Relaxed structures: Im-3m Na(100) on Pm-3m FeCo(110)

2 cells of Na(100) on 3 of FeCo(110), with [001] along [1-10]; the film is strained by +1.4% and −4.4% in the plane and +2.5% along its normal. The learned potential PET-MAD placed the film on the substrate, for up to three pairs of terminations. DFT then relaxed up to 6 Å on each side of the interface, with the rest of the substrate held and the rest of the film rigid, and the same atoms of each slab alone.

The interface (Co18Fe18Na12), relaxed in r2SCAN+rVV10:
48
Lattice="0 3.9993 0 -8.4838 0 0 0 0 35.84" pbc="T T F"
Co -7.07 0 6.516
Co -4.242 0 6.516
Co -1.414 0 6.516
Fe -5.656 2 6.516
Fe -2.828 2 6.516
Fe 0 2 6.516
Fe -5.656 0 8.516
Fe -2.828 0 8.516
Fe 0 0 8.516
Co -7.07 2 8.516
Co -4.242 2 8.516
Co -1.414 2 8.516
Co -7.07 0 10.515
Co -4.242 0 10.515
Co -1.414 0 10.515
Fe -5.656 2 10.515
Fe -2.828 2 10.515
Fe 0 2 10.515
Fe -5.656 0 12.507
Fe -2.826 0 12.509
Fe -0.002 0 12.51
Co -7.071 2 12.506
Co -4.241 2 12.505
Co -1.414 2 12.508
Co -7.071 0.001 14.505
Co -4.241 0.001 14.504
Co -1.414 0 14.511
Fe -8.482 2 14.522
Fe -5.656 2 14.508
Fe -2.829 2 14.519
Co -7.046 2.001 16.41
Co -4.264 2.001 16.408
Co -1.415 2.001 16.407
Fe -5.653 0.001 16.519
Fe -2.829 0 16.541
Fe -0.001 3.999 16.538
Na -8.302 1.995 18.94
Na -3.028 1.993 18.946
Na -5.666 3.989 19.465
Na -1.405 3.987 21.325
Na -7.401 1.978 22.665
Na -3.886 1.968 22.676
Na -5.642 3.965 25.058
Na -1.4 3.965 25.058
Na -7.76 1.967 27.173
Na -3.518 1.967 27.173
Na -5.634 3.969 29.39
Na -1.392 3.969 29.39

The strained slab of Im-3m Na(100) alone (Na12), relaxed in r2SCAN+rVV10:
12
Lattice="0 3.9993 0 -8.4838 0 0 0 0 24" pbc="T T F"
Na -7.746 1.948 6.541
Na -3.516 1.955 6.544
Na -1.388 3.95 8.689
Na -5.633 3.951 8.703
Na -7.759 1.953 10.874
Na -3.508 1.951 10.873
Na -5.635 3.953 13.058
Na -1.393 3.953 13.058
Na -7.753 1.955 15.173
Na -3.511 1.955 15.173
Na -5.627 3.956 17.39
Na -1.385 3.956 17.39
